Relaxed structures from a DFT study of AlCl3 adsorbed on fluorinated anatase TiO2(001), with 4.7 terminal F per nm²

They can include metastable forms and reference structures, such as a clean host or a free molecule. Learned potentials proposed many of the starting structures, and made any amorphous part.

A slab (AlCl3F12O66Ti36), relaxed in r2SCAN+rVV10 with the first 57 atoms held:
118
Lattice="11.3252 0 0 0 11.3252 0 0 0 31" pbc="T T F"
F 3.768 4.335 5.008
F 7.544 4.325 5
F 11.319 4.337 5.009
F 3.769 6.906 5.009
F 7.546 6.896 5.016
F 11.319 6.907 5.008
O 3.77 1.609 5.82
O 7.545 1.607 5.821
O 11.318 1.609 5.819
O 3.769 9.633 5.819
O 7.543 9.63 5.817
O 11.322 9.633 5.818
Ti 3.769 3.296 6.407
Ti 7.545 3.295 6.405
Ti 11.319 3.296 6.407
Ti 3.769 7.946 6.407
Ti 7.545 7.944 6.408
Ti 11.32 7.946 6.406
Ti 3.769 11.283 6.59
Ti 7.544 11.28 6.59
Ti 11.319 11.283 6.589
O 1.882 3.5 6.858
O 5.658 3.503 6.857
O 9.432 3.503 6.857
O 1.882 7.74 6.858
O 5.657 7.74 6.858
O 9.433 7.743 6.859
O 1.882 11.284 6.949
O 5.657 11.283 6.949
O 9.432 11.28 6.949
O 3.77 3.715 8.383
O 7.545 3.715 8.383
O 11.32 3.714 8.383
O 3.77 7.529 8.384
O 7.545 7.529 8.384
O 11.32 7.528 8.384
O 3.769 11.283 8.504
O 7.545 11.282 8.504
O 11.319 11.285 8.504
Ti 1.884 3.74 8.813
Ti 5.659 3.74 8.813
Ti 9.433 3.74 8.813
Ti 1.882 7.504 8.814
Ti 5.657 7.505 8.814
Ti 9.433 7.505 8.814
Ti 1.882 11.285 8.899
Ti 5.657 11.286 8.899
Ti 9.432 11.286 8.899
O 1.883 5.622 9.229
O 5.657 5.622 9.229
O 9.433 5.622 9.229
O 1.882 1.847 9.27
O 5.657 1.847 9.27
O 9.431 1.847 9.27
O 1.881 9.396 9.271
O 5.657 9.396 9.271
O 9.433 9.396 9.272
O 1.903 3.744 10.809
O 5.662 3.739 10.809
O 9.408 3.744 10.79
O 1.899 7.493 10.835
O 5.663 7.501 10.846
O 9.422 7.486 10.842
O 1.868 11.29 10.864
O 5.658 11.291 10.853
O 9.438 11.293 10.87
Ti 1.854 1.865 11.213
Ti 5.652 1.864 11.204
Ti 9.44 1.863 11.2
Ti 1.945 5.631 11.244
Ti 5.661 5.634 11.249
Ti 9.384 5.615 11.237
Ti 1.855 9.375 11.29
Ti 5.661 9.384 11.287
Ti 9.458 9.366 11.288
O 3.759 1.842 11.601
O 7.544 1.85 11.603
O 11.31 1.897 11.617
O 11.32 9.38 11.641
O 0.002 5.54 11.651
O 3.79 5.57 11.665
O 7.54 5.573 11.681
O 3.774 9.418 11.71
O 7.546 9.418 11.706
O 1.86 1.893 13.176
O 5.654 1.858 13.162
O 9.436 2.023 13.151
O 5.663 5.514 13.225
O 9.431 5.457 13.208
O 1.916 5.616 13.22
O 5.665 9.624 13.24
O 1.878 9.492 13.252
O 9.434 9.474 13.252
Ti 3.746 1.856 13.495
Ti 7.535 1.882 13.504
Ti 0 5.559 13.521
Ti 11.281 1.84 13.553
Ti 7.534 5.235 13.683
Ti 3.79 5.258 13.686
F 11.309 7.444 13.663
Ti 3.767 9.813 13.675
Ti 7.558 9.824 13.677
Ti 11.32 9.601 13.752
O 11.304 0.085 13.875
O 3.738 0.186 14.233
O 7.622 0.209 14.212
O 3.781 3.562 14.175
O 0.206 3.761 14.17
O 7.505 3.559 14.264
F 7.584 6.266 15.089
F 3.811 8.774 15.077
F 7.508 8.843 15.119
F 3.795 6.192 15.16
F 11.318 9.252 15.473
Al 0.296 3.769 15.956
Cl 10.844 5.781 16.112
Cl 10.467 1.95 16.152
Cl 2.122 3.55 16.934

A slab (AlCl3F12O66Ti36), relaxed in r2SCAN+rVV10 with the first 57 atoms held:
118
Lattice="11.3252 0 0 0 11.3252 0 0 0 31" pbc="T T F"
F 3.768 4.335 5.008
F 7.544 4.325 5
F 11.319 4.337 5.009
F 3.769 6.906 5.009
F 7.546 6.896 5.016
F 11.319 6.907 5.008
O 3.77 1.609 5.82
O 7.545 1.607 5.821
O 11.318 1.609 5.819
O 3.769 9.633 5.819
O 7.543 9.63 5.817
O 11.322 9.633 5.818
Ti 3.769 3.296 6.407
Ti 7.545 3.295 6.405
Ti 11.319 3.296 6.407
Ti 3.769 7.946 6.407
Ti 7.545 7.944 6.408
Ti 11.32 7.946 6.406
Ti 3.769 11.283 6.59
Ti 7.544 11.28 6.59
Ti 11.319 11.283 6.589
O 1.882 3.5 6.858
O 5.658 3.503 6.857
O 9.432 3.503 6.857
O 1.882 7.74 6.858
O 5.657 7.74 6.858
O 9.433 7.743 6.859
O 1.882 11.284 6.949
O 5.657 11.283 6.949
O 9.432 11.28 6.949
O 3.77 3.715 8.383
O 7.545 3.715 8.383
O 11.32 3.714 8.383
O 3.77 7.529 8.384
O 7.545 7.529 8.384
O 11.32 7.528 8.384
O 3.769 11.283 8.504
O 7.545 11.282 8.504
O 11.319 11.285 8.504
Ti 1.884 3.74 8.813
Ti 5.659 3.74 8.813
Ti 9.433 3.74 8.813
Ti 1.882 7.504 8.814
Ti 5.657 7.505 8.814
Ti 9.433 7.505 8.814
Ti 1.882 11.285 8.899
Ti 5.657 11.286 8.899
Ti 9.432 11.286 8.899
O 1.883 5.622 9.229
O 5.657 5.622 9.229
O 9.433 5.622 9.229
O 1.882 1.847 9.27
O 5.657 1.847 9.27
O 9.431 1.847 9.27
O 1.881 9.396 9.271
O 5.657 9.396 9.271
O 9.433 9.396 9.272
O 1.883 3.748 10.812
O 5.691 3.737 10.794
O 9.399 3.737 10.793
O 1.882 7.504 10.784
O 5.715 7.486 10.835
O 9.375 7.486 10.835
O 1.882 11.289 10.884
O 5.621 11.295 10.875
O 9.469 11.295 10.876
Ti 1.882 1.877 11.237
Ti 5.612 1.865 11.215
Ti 9.478 1.865 11.216
Ti 5.712 5.623 11.214
Ti 9.376 5.622 11.214
Ti 1.883 5.656 11.177
Ti 1.883 9.381 11.297
Ti 5.634 9.372 11.298
Ti 9.456 9.372 11.298
O 7.545 1.832 11.631
O 0.008 1.896 11.624
O 3.757 1.895 11.623
O 3.795 5.575 11.571
O 11.295 5.574 11.57
O 7.544 5.551 11.685
O 3.771 9.315 11.658
O 11.319 9.315 11.659
O 7.545 9.47 11.697
O 1.882 5.93 13.068
O 5.636 2.004 13.209
O 9.455 2.005 13.21
O 5.649 5.472 13.214
O 9.441 5.472 13.213
O 1.882 1.908 13.285
O 1.882 9.303 13.283
O 5.671 9.384 13.265
O 9.419 9.384 13.266
Ti 0.011 5.566 13.44
Ti 3.752 5.565 13.442
Ti 7.545 1.876 13.5
Ti 3.808 1.723 13.6
Ti 11.282 1.724 13.601
Ti 7.544 5.227 13.68
Ti 7.545 9.77 13.68
O 3.811 11.303 13.713
O 11.279 11.304 13.714
Ti 3.772 9.471 13.767
Ti 11.318 9.472 13.767
O 0.402 3.882 13.931
O 3.365 3.878 13.925
F 3.888 7.396 13.964
F 11.202 7.395 13.966
O 7.545 0.178 14.153
O 7.544 3.567 14.271
Al 1.885 3.483 14.968
F 7.546 6.285 15.069
F 7.544 8.872 15.181
F 0.025 9.398 15.521
F 3.74 9.398 15.521
Cl 0.295 2.015 15.96
Cl 3.472 2.014 15.959
Cl 1.898 5.304 16.144

A slab (F12O66Ti36), relaxed in r2SCAN+rVV10 with the first 57 atoms held:
114
Lattice="11.3252 0 0 0 11.3252 0 0 0 27" pbc="T T F"
F 3.768 4.335 5.008
F 7.544 4.325 5
F 11.319 4.337 5.009
F 3.769 6.906 5.009
F 7.546 6.896 5.016
F 11.319 6.907 5.008
O 3.77 1.609 5.82
O 7.545 1.607 5.821
O 11.318 1.609 5.819
O 3.769 9.633 5.819
O 7.543 9.63 5.817
O 11.322 9.633 5.818
Ti 3.769 3.296 6.407
Ti 7.545 3.295 6.405
Ti 11.319 3.296 6.407
Ti 3.769 7.946 6.407
Ti 7.545 7.944 6.408
Ti 11.32 7.946 6.406
Ti 3.769 11.283 6.59
Ti 7.544 11.28 6.59
Ti 11.319 11.283 6.589
O 1.882 3.5 6.858
O 5.658 3.503 6.857
O 9.432 3.503 6.857
O 1.882 7.74 6.858
O 5.657 7.74 6.858
O 9.433 7.743 6.859
O 1.882 11.284 6.949
O 5.657 11.283 6.949
O 9.432 11.28 6.949
O 3.77 3.715 8.383
O 7.545 3.715 8.383
O 11.32 3.714 8.383
O 3.77 7.529 8.384
O 7.545 7.529 8.384
O 11.32 7.528 8.384
O 3.769 11.283 8.504
O 7.545 11.282 8.504
O 11.319 11.285 8.504
Ti 1.884 3.74 8.813
Ti 5.659 3.74 8.813
Ti 9.433 3.74 8.813
Ti 1.882 7.504 8.814
Ti 5.657 7.505 8.814
Ti 9.433 7.505 8.814
Ti 1.882 11.285 8.899
Ti 5.657 11.286 8.899
Ti 9.432 11.286 8.899
O 1.883 5.622 9.229
O 5.657 5.622 9.229
O 9.433 5.622 9.229
O 1.882 1.847 9.27
O 5.657 1.847 9.27
O 9.431 1.847 9.27
O 1.881 9.396 9.271
O 5.657 9.396 9.271
O 9.433 9.396 9.272
O 1.882 3.743 10.803
O 5.657 3.742 10.803
O 9.433 3.743 10.803
O 1.883 7.501 10.849
O 5.657 7.501 10.849
O 9.432 7.501 10.849
O 1.883 11.287 10.856
O 5.657 11.287 10.856
O 9.432 11.287 10.856
Ti 1.882 1.868 11.197
Ti 5.657 1.868 11.198
Ti 9.432 1.868 11.198
Ti 1.882 5.627 11.266
Ti 5.657 5.627 11.265
Ti 9.433 5.627 11.265
Ti 1.883 9.374 11.284
Ti 5.657 9.374 11.284
Ti 9.432 9.374 11.284
O 3.77 1.866 11.592
O 7.545 1.866 11.592
O 11.32 1.865 11.592
O 3.77 5.599 11.694
O 7.545 5.599 11.694
O 11.32 5.6 11.695
O 3.77 9.402 11.714
O 7.545 9.403 11.714
O 11.32 9.402 11.714
O 1.882 1.873 13.148
O 5.657 1.874 13.148
O 9.432 1.873 13.149
O 1.882 5.395 13.217
O 5.657 5.394 13.216
O 9.433 5.395 13.216
O 1.883 9.612 13.243
O 5.657 9.61 13.243
O 9.432 9.612 13.243
Ti 3.769 1.863 13.505
Ti 7.545 1.864 13.505
Ti 11.32 1.861 13.505
Ti 3.77 5.195 13.669
Ti 7.545 5.195 13.669
Ti 11.32 5.194 13.671
Ti 3.77 9.836 13.693
Ti 7.544 9.836 13.693
Ti 11.32 9.834 13.691
O 3.77 0.205 14.258
O 7.544 0.205 14.258
O 11.32 0.203 14.259
O 3.769 3.516 14.278
O 7.545 3.516 14.278
O 11.32 3.514 14.277
F 3.771 6.267 15.044
F 7.544 6.267 15.044
F 11.32 6.257 15.052
F 3.768 8.835 15.119
F 7.546 8.835 15.119
F 11.32 8.826 15.112
